Relaxed structures: bilayer PdTeSe

The layers stand free in vacuum.

The bilayer (2 Pd, 2 Se and 2 Te atoms), relaxed in r2SCAN+rVV10:
6
Lattice="3.8575 0 0 -1.9288 3.3407 0 0 0 22.68" pbc="T T F"
Te 0 0 7.448
Pd 0 2.227 8.91
Se 1.929 1.114 10.178
Te 0 0 12.563
Pd 0 2.227 13.953
Se 1.929 1.114 15.232

One layer alone (1 Pd, 1 Se and 1 Te atoms), relaxed in r2SCAN+rVV10:
3
Lattice="3.8575 0 0 -1.9288 3.3407 0 0 0 22.68" pbc="T T F"
Te 0 0 12.551
Pd 0 2.227 13.96
Se 1.929 1.114 15.237
